Relaxed structures from a DFT study of Al(N(CH3)2)(Me-amd) adsorbed on Al-terminated RuAl(100)

They can include metastable forms and reference structures, such as a clean host or a free molecule. Learned potentials proposed many of the starting structures, and made any amorphous part.

A slab (Al73C6H15N3Ru54), relaxed in rev-vdW-DF2 with the first 72 atoms held:
151
Lattice="12.6974 0 0 0 12.6974 0 0 0 27.5" pbc="T T F"
Al 0 0 6
Al 4.233 0 6
Al 8.465 0 6
Al 2.116 2.116 6
Al 6.349 2.116 6
Al 10.581 2.116 6
Al 0 4.233 6
Al 4.233 4.233 6
Al 8.465 4.233 6
Al 2.116 6.349 6
Al 6.349 6.349 6
Al 10.581 6.349 6
Al 0 8.465 6
Al 4.233 8.465 6
Al 8.465 8.465 6
Al 2.116 10.581 6
Al 6.349 10.581 6
Al 10.581 10.581 6
Ru 2.116 0 7.496
Ru 6.349 0 7.496
Ru 10.581 0 7.496
Ru 0 2.116 7.496
Ru 4.233 2.116 7.496
Ru 8.465 2.116 7.496
Ru 2.116 4.233 7.496
Ru 6.349 4.233 7.496
Ru 10.581 4.233 7.496
Ru 0 6.349 7.496
Ru 4.233 6.349 7.496
Ru 8.465 6.349 7.496
Ru 2.116 8.465 7.496
Ru 6.349 8.465 7.496
Ru 10.581 8.465 7.496
Ru 0 10.581 7.496
Ru 4.233 10.581 7.496
Ru 8.465 10.581 7.496
Al 0 0 8.993
Al 4.233 0 8.993
Al 8.465 0 8.993
Al 2.116 2.116 8.993
Al 6.349 2.116 8.993
Al 10.581 2.116 8.993
Al 0 4.233 8.993
Al 4.233 4.233 8.993
Al 8.465 4.233 8.993
Al 2.116 6.349 8.993
Al 6.349 6.349 8.993
Al 10.581 6.349 8.993
Al 0 8.465 8.993
Al 4.233 8.465 8.993
Al 8.465 8.465 8.993
Al 2.116 10.581 8.993
Al 6.349 10.581 8.993
Al 10.581 10.581 8.993
Ru 2.116 0 10.489
Ru 6.349 0 10.489
Ru 10.581 0 10.489
Ru 0 2.116 10.489
Ru 4.233 2.116 10.489
Ru 8.465 2.116 10.489
Ru 2.116 4.233 10.489
Ru 6.349 4.233 10.489
Ru 10.581 4.233 10.489
Ru 0 6.349 10.489
Ru 4.233 6.349 10.489
Ru 8.465 6.349 10.489
Ru 2.116 8.465 10.489
Ru 6.349 8.465 10.489
Ru 10.581 8.465 10.489
Ru 0 10.581 10.489
Ru 4.233 10.581 10.489
Ru 8.465 10.581 10.489
Al 8.463 0.001 11.948
Al 10.584 2.114 11.948
Al 8.463 4.234 11.949
Al 12.688 4.229 11.945
Al 6.348 6.347 11.95
Al 10.582 6.35 11.95
Al 2.116 6.354 11.93
Al 4.239 8.47 11.947
Al 8.466 8.461 11.948
Al 12.691 8.47 11.948
Al 6.345 10.585 11.948
Al 10.586 10.583 11.947
Al 0.026 -0.001 11.987
Al 4.208 0.003 11.996
Al 2.12 2.087 11.972
Al 6.343 2.113 11.954
Al 4.242 4.221 11.951
Al 2.116 10.612 11.977
Ru 6.356 -0.001 13.539
Ru 10.57 0 13.531
Ru 8.47 2.117 13.518
Ru 12.693 2.099 13.523
Ru 6.35 4.235 13.515
Ru 10.577 4.235 13.509
Ru 2.114 4.268 13.462
Ru 4.231 6.349 13.54
Ru 8.465 6.348 13.531
Ru 0.002 6.351 13.54
Ru 2.117 8.444 13.479
Ru 6.35 8.46 13.514
Ru 10.582 8.462 13.517
Ru 0.003 10.599 13.524
Ru 4.231 10.6 13.519
Ru 8.466 10.579 13.506
Ru 4.235 2.088 13.552
Ru 2.124 0.007 13.944
Al 6.363 2.131 14.766
Al 10.583 2.132 14.773
Al 2.106 2.291 14.757
Al 4.23 4.219 14.758
Al 8.464 4.229 14.774
Al 12.69 4.221 14.755
Al 2.116 6.348 14.774
Al 6.352 6.347 14.771
Al 10.578 6.347 14.771
Al 0.001 8.48 14.761
Al 4.234 8.481 14.755
Al 8.466 8.47 14.769
Al 2.114 10.438 14.809
Al 6.36 10.561 14.758
Al 10.572 10.566 14.753
Al 8.463 12.693 14.775
Al 12.557 12.686 14.911
Al 4.405 12.651 14.989
Al 2.161 0.158 16.418
N 3.981 12.594 17.045
H 3.809 10.482 17.207
N 0.339 12.555 17.179
H 4.422 1.955 17.293
H 12.461 10.55 17.256
N 1.499 1.706 17.571
H 0.989 3.776 17.631
H 2.721 3.401 17.675
H 5.379 11.14 17.737
C 4.287 11.325 17.728
C 4.601 0.998 17.803
C 0.348 1.094 17.787
C 12.261 11.482 17.802
H 11.174 11.674 17.752
H 5.695 0.847 17.864
C 1.738 3.065 18.028
H 10.942 1.3 18.112
C 11.889 1.626 18.565
H 11.906 2.722 18.609
H 4.201 1.056 18.832
H 3.934 11.345 18.776
H 12.548 11.341 18.859
H 1.726 3.118 19.13
H 11.912 1.242 19.6

A slab (Al73C6H15N3Ru54), relaxed in rev-vdW-DF2 with the first 72 atoms held:
151
Lattice="12.6974 0 0 0 12.6974 0 0 0 27.5" pbc="T T F"
Al 0 0 6
Al 4.233 0 6
Al 8.465 0 6
Al 2.116 2.116 6
Al 6.349 2.116 6
Al 10.581 2.116 6
Al 0 4.233 6
Al 4.233 4.233 6
Al 8.465 4.233 6
Al 2.116 6.349 6
Al 6.349 6.349 6
Al 10.581 6.349 6
Al 0 8.465 6
Al 4.233 8.465 6
Al 8.465 8.465 6
Al 2.116 10.581 6
Al 6.349 10.581 6
Al 10.581 10.581 6
Ru 2.116 0 7.496
Ru 6.349 0 7.496
Ru 10.581 0 7.496
Ru 0 2.116 7.496
Ru 4.233 2.116 7.496
Ru 8.465 2.116 7.496
Ru 2.116 4.233 7.496
Ru 6.349 4.233 7.496
Ru 10.581 4.233 7.496
Ru 0 6.349 7.496
Ru 4.233 6.349 7.496
Ru 8.465 6.349 7.496
Ru 2.116 8.465 7.496
Ru 6.349 8.465 7.496
Ru 10.581 8.465 7.496
Ru 0 10.581 7.496
Ru 4.233 10.581 7.496
Ru 8.465 10.581 7.496
Al 0 0 8.993
Al 4.233 0 8.993
Al 8.465 0 8.993
Al 2.116 2.116 8.993
Al 6.349 2.116 8.993
Al 10.581 2.116 8.993
Al 0 4.233 8.993
Al 4.233 4.233 8.993
Al 8.465 4.233 8.993
Al 2.116 6.349 8.993
Al 6.349 6.349 8.993
Al 10.581 6.349 8.993
Al 0 8.465 8.993
Al 4.233 8.465 8.993
Al 8.465 8.465 8.993
Al 2.116 10.581 8.993
Al 6.349 10.581 8.993
Al 10.581 10.581 8.993
Ru 2.116 0 10.489
Ru 6.349 0 10.489
Ru 10.581 0 10.489
Ru 0 2.116 10.489
Ru 4.233 2.116 10.489
Ru 8.465 2.116 10.489
Ru 2.116 4.233 10.489
Ru 6.349 4.233 10.489
Ru 10.581 4.233 10.489
Ru 0 6.349 10.489
Ru 4.233 6.349 10.489
Ru 8.465 6.349 10.489
Ru 2.116 8.465 10.489
Ru 6.349 8.465 10.489
Ru 10.581 8.465 10.489
Ru 0 10.581 10.489
Ru 4.233 10.581 10.489
Ru 8.465 10.581 10.489
Al 12.688 0 11.935
Al 10.591 2.116 11.942
Al 8.467 4.237 11.943
Al 6.352 6.351 11.947
Al 10.584 6.351 11.949
Al 4.232 8.48 11.949
Al 8.463 8.467 11.949
Al 12.695 8.456 11.949
Al 2.119 10.569 11.943
Al 10.574 10.575 11.945
Al 4.246 0.036 12.001
Al 2.156 2.124 11.998
Al 6.322 2.108 12.002
Al 0.011 4.233 11.951
Al 4.23 4.202 11.982
Al 2.112 6.332 11.956
Al 6.344 10.6 11.965
Al 8.438 12.695 11.958
Ru 2.105 0 13.453
Ru 0.008 2.11 13.512
Ru 8.495 2.119 13.498
Ru 2.115 4.192 13.542
Ru 6.361 4.233 13.51
Ru 10.599 4.233 13.511
Ru 0 6.342 13.527
Ru 4.233 6.371 13.498
Ru 8.472 6.361 13.515
Ru 2.111 8.453 13.525
Ru 6.344 8.473 13.533
Ru 10.578 8.462 13.531
Ru 4.223 10.601 13.535
Ru 8.458 10.575 13.515
Ru 12.684 10.568 13.5
Ru 10.577 12.689 13.507
Ru 6.307 0.025 13.6
Ru 4.259 2.116 13.825
Al 8.489 4.246 14.736
Al 2.09 10.587 14.736
Al 0.005 12.682 14.724
Al 8.462 12.69 14.741
Al 10.599 2.11 14.76
Al 0.013 4.218 14.781
Al 4.227 4.332 14.789
Al 2.116 6.322 14.762
Al 6.353 6.343 14.753
Al 10.584 6.343 14.773
Al 4.224 8.486 14.769
Al 8.462 8.469 14.778
Al 12.696 8.46 14.771
Al 6.342 10.599 14.782
Al 10.574 10.582 14.766
Al 6.543 2.156 14.929
Al 2.023 2.019 15.002
Al 4.081 12.616 14.991
Al 4.469 2.156 16.527
N 3.619 0.437 16.834
C 2.441 1.422 17.015
N 6.342 2.248 16.963
H 6.664 0.168 17.216
H 6.24 4.363 17.164
H 1.655 4.041 17.284
H 0.911 12.61 17.315
C 6.726 3.499 17.641
H 7.823 3.655 17.588
C 6.942 1.118 17.692
H 8.048 1.198 17.676
N 3.127 2.549 17.721
C 1.271 0.845 17.788
H 0.43 1.555 17.802
H 4.802 11.699 17.826
C 3.871 12.264 17.989
C 2.3 3.66 18.114
H 3.062 11.521 18.116
H 2.931 4.499 18.449
H 6.614 1.101 18.746
H 6.434 3.471 18.706
H 1.533 0.609 18.836
H 3.969 0.139 18.928
H 1.623 3.394 18.948

A slab (Al73C6H15N3Ru54), relaxed in rev-vdW-DF2 with the first 72 atoms held:
151
Lattice="12.6974 0 0 0 12.6974 0 0 0 27.5" pbc="T T F"
Al 0 0 6
Al 4.233 0 6
Al 8.465 0 6
Al 2.116 2.116 6
Al 6.349 2.116 6
Al 10.581 2.116 6
Al 0 4.233 6
Al 4.233 4.233 6
Al 8.465 4.233 6
Al 2.116 6.349 6
Al 6.349 6.349 6
Al 10.581 6.349 6
Al 0 8.465 6
Al 4.233 8.465 6
Al 8.465 8.465 6
Al 2.116 10.581 6
Al 6.349 10.581 6
Al 10.581 10.581 6
Ru 2.116 0 7.496
Ru 6.349 0 7.496
Ru 10.581 0 7.496
Ru 0 2.116 7.496
Ru 4.233 2.116 7.496
Ru 8.465 2.116 7.496
Ru 2.116 4.233 7.496
Ru 6.349 4.233 7.496
Ru 10.581 4.233 7.496
Ru 0 6.349 7.496
Ru 4.233 6.349 7.496
Ru 8.465 6.349 7.496
Ru 2.116 8.465 7.496
Ru 6.349 8.465 7.496
Ru 10.581 8.465 7.496
Ru 0 10.581 7.496
Ru 4.233 10.581 7.496
Ru 8.465 10.581 7.496
Al 0 0 8.993
Al 4.233 0 8.993
Al 8.465 0 8.993
Al 2.116 2.116 8.993
Al 6.349 2.116 8.993
Al 10.581 2.116 8.993
Al 0 4.233 8.993
Al 4.233 4.233 8.993
Al 8.465 4.233 8.993
Al 2.116 6.349 8.993
Al 6.349 6.349 8.993
Al 10.581 6.349 8.993
Al 0 8.465 8.993
Al 4.233 8.465 8.993
Al 8.465 8.465 8.993
Al 2.116 10.581 8.993
Al 6.349 10.581 8.993
Al 10.581 10.581 8.993
Ru 2.116 0 10.489
Ru 6.349 0 10.489
Ru 10.581 0 10.489
Ru 0 2.116 10.489
Ru 4.233 2.116 10.489
Ru 8.465 2.116 10.489
Ru 2.116 4.233 10.489
Ru 6.349 4.233 10.489
Ru 10.581 4.233 10.489
Ru 0 6.349 10.489
Ru 4.233 6.349 10.489
Ru 8.465 6.349 10.489
Ru 2.116 8.465 10.489
Ru 6.349 8.465 10.489
Ru 10.581 8.465 10.489
Ru 0 10.581 10.489
Ru 4.233 10.581 10.489
Ru 8.465 10.581 10.489
Al 8.46 0.006 11.947
Al 6.345 2.112 11.948
Al 10.582 2.116 11.95
Al 4.231 4.23 11.948
Al 8.469 4.233 11.948
Al 12.696 4.23 11.949
Al 10.58 6.349 11.95
Al 2.119 6.351 11.948
Al 6.347 6.354 11.947
Al 0.004 8.456 11.945
Al 8.46 8.459 11.948
Al 10.575 10.581 11.93
Al 0.011 0.009 11.951
Al 2.119 2.11 11.954
Al 4.233 8.491 11.987
Al 2.146 10.585 11.972
Al 6.318 10.581 11.977
Al 4.229 12.673 11.996
Ru 4.233 2.123 13.539
Ru 8.47 2.117 13.514
Ru 12.695 2.118 13.515
Ru 2.116 4.238 13.518
Ru 6.351 4.233 13.506
Ru 10.582 4.233 13.531
Ru 4.232 6.338 13.531
Ru 8.468 6.35 13.517
Ru 12.695 6.345 13.509
Ru 2.134 8.46 13.523
Ru 6.331 8.468 13.524
Ru 10.578 8.466 13.54
Ru 8.486 10.582 13.479
Ru 12.662 10.579 13.462
Ru 6.33 12.696 13.519
Ru 10.581 12.696 13.54
Ru 2.145 0.002 13.552
Ru 4.225 10.589 13.943
Al 8.448 0.002 14.754
Al 2.101 2.131 14.766
Al 6.369 2.127 14.758
Al 10.583 2.119 14.771
Al 0.004 4.232 14.774
Al 4.237 4.23 14.774
Al 8.46 4.233 14.769
Al 6.364 6.339 14.753
Al 10.583 6.346 14.771
Al 2.1 6.351 14.773
Al 0.011 8.457 14.755
Al 8.449 8.466 14.762
Al 1.942 10.571 14.757
Al 6.491 10.579 14.809
Al 10.582 10.581 14.774
Al 0.013 12.695 14.758
Al 4.243 8.325 14.911
Al 4.28 0.172 14.989
Al 4.075 10.626 16.418
N 4.338 12.445 17.045
N 4.37 8.801 17.174
H 6.449 12.269 17.206
H 2.28 0.194 17.293
H 6.373 8.218 17.257
H 0.452 9.461 17.628
N 2.525 9.965 17.567
C 5.607 0.052 17.727
H 5.795 1.144 17.734
H 5.242 6.934 17.748
H 0.833 11.191 17.671
C 3.238 0.37 17.803
C 5.439 8.02 17.8
C 3.132 8.811 17.779
H 3.392 1.464 17.865
C 1.166 10.207 18.024
H 2.905 6.706 18.075
C 2.594 7.65 18.547
H 1.499 7.678 18.602
H 5.587 12.398 18.776
H 3.179 12.667 18.832
H 5.577 8.306 18.857
H 1.113 10.195 19.126
H 2.991 7.652 19.577

A slab (Al73C6H15N3Ru54), relaxed in rev-vdW-DF2 with the first 72 atoms held:
151
Lattice="12.6974 0 0 0 12.6974 0 0 0 27.5" pbc="T T F"
Al 0 0 6
Al 4.233 0 6
Al 8.465 0 6
Al 2.116 2.116 6
Al 6.349 2.116 6
Al 10.581 2.116 6
Al 0 4.233 6
Al 4.233 4.233 6
Al 8.465 4.233 6
Al 2.116 6.349 6
Al 6.349 6.349 6
Al 10.581 6.349 6
Al 0 8.465 6
Al 4.233 8.465 6
Al 8.465 8.465 6
Al 2.116 10.581 6
Al 6.349 10.581 6
Al 10.581 10.581 6
Ru 2.116 0 7.496
Ru 6.349 0 7.496
Ru 10.581 0 7.496
Ru 0 2.116 7.496
Ru 4.233 2.116 7.496
Ru 8.465 2.116 7.496
Ru 2.116 4.233 7.496
Ru 6.349 4.233 7.496
Ru 10.581 4.233 7.496
Ru 0 6.349 7.496
Ru 4.233 6.349 7.496
Ru 8.465 6.349 7.496
Ru 2.116 8.465 7.496
Ru 6.349 8.465 7.496
Ru 10.581 8.465 7.496
Ru 0 10.581 7.496
Ru 4.233 10.581 7.496
Ru 8.465 10.581 7.496
Al 0 0 8.993
Al 4.233 0 8.993
Al 8.465 0 8.993
Al 2.116 2.116 8.993
Al 6.349 2.116 8.993
Al 10.581 2.116 8.993
Al 0 4.233 8.993
Al 4.233 4.233 8.993
Al 8.465 4.233 8.993
Al 2.116 6.349 8.993
Al 6.349 6.349 8.993
Al 10.581 6.349 8.993
Al 0 8.465 8.993
Al 4.233 8.465 8.993
Al 8.465 8.465 8.993
Al 2.116 10.581 8.993
Al 6.349 10.581 8.993
Al 10.581 10.581 8.993
Ru 2.116 0 10.489
Ru 6.349 0 10.489
Ru 10.581 0 10.489
Ru 0 2.116 10.489
Ru 4.233 2.116 10.489
Ru 8.465 2.116 10.489
Ru 2.116 4.233 10.489
Ru 6.349 4.233 10.489
Ru 10.581 4.233 10.489
Ru 0 6.349 10.489
Ru 4.233 6.349 10.489
Ru 8.465 6.349 10.489
Ru 2.116 8.465 10.489
Ru 6.349 8.465 10.489
Ru 10.581 8.465 10.489
Ru 0 10.581 10.489
Ru 4.233 10.581 10.489
Ru 8.465 10.581 10.489
Al 2.107 2.116 11.943
Al 4.234 4.235 11.946
Al 2.117 6.349 11.95
Al 6.341 6.349 11.945
Al -0.001 8.464 11.949
Al 8.466 8.469 11.932
Al 2.118 10.579 11.949
Al 6.343 10.581 11.946
Al 4.236 12.694 11.945
Al 8.47 0.028 11.978
Al 12.693 0.002 11.951
Al 6.374 2.116 11.976
Al 10.554 2.118 12.001
Al 8.472 4.205 11.976
Al 12.691 4.23 11.954
Al 10.588 6.337 11.952
Al 4.234 8.465 11.951
Al 10.586 10.589 11.95
Ru 6.357 0.008 13.509
Ru 10.578 0.026 13.534
Ru 0.004 2.115 13.527
Ru 4.207 2.116 13.502
Ru 2.125 4.232 13.524
Ru 6.351 4.225 13.512
Ru 4.231 6.349 13.517
Ru 0.002 6.351 13.512
Ru 8.463 6.38 13.474
Ru 2.118 8.464 13.532
Ru 6.351 8.467 13.537
Ru 10.58 8.465 13.54
Ru 0.002 10.577 13.511
Ru 4.234 10.58 13.517
Ru 8.465 10.559 13.484
Ru 2.125 12.696 13.519
Ru 10.578 4.201 13.553
Ru 8.476 2.122 14.053
Al 2.101 2.114 14.773
Al 6.192 2.108 14.818
Al 0.015 4.247 14.759
Al 4.24 4.241 14.777
Al 8.457 4.413 14.788
Al 2.115 6.346 14.772
Al 6.342 6.345 14.761
Al 10.585 6.335 14.76
Al 0.003 8.464 14.771
Al 4.232 8.465 14.772
Al 8.464 8.465 14.776
Al 2.117 10.584 14.77
Al 6.345 10.59 14.765
Al 10.588 10.597 14.757
Al 8.466 12.538 14.812
Al 0.014 12.678 14.756
Al 4.24 12.687 14.769
Al 10.78 2.087 15.021
Al 8.558 2.246 16.539
N 10.445 2.067 17.035
H 10.323 12.654 17.231
H 10.765 4.149 17.285
H 8.59 5.571 17.618
H 6.952 12.158 17.603
C 10.778 0.82 17.741
H 11.874 0.658 17.762
H 12.129 3.12 17.805
C 11.024 3.2 17.777
N 7.873 3.625 17.82
N 7.341 1.488 17.853
H 6.839 5.489 17.886
H 5.53 0.393 18.11
C 6.623 0.294 18.241
C 7.806 5.029 18.166
C 7.085 2.701 18.371
H 10.412 0.848 18.785
H 10.651 3.227 18.817
H 5.024 2.872 18.879
H 7.973 5.198 19.244
H 6.824 0.016 19.292
C 6.006 2.958 19.374
H 6.082 3.959 19.811
H 6.032 2.207 20.176
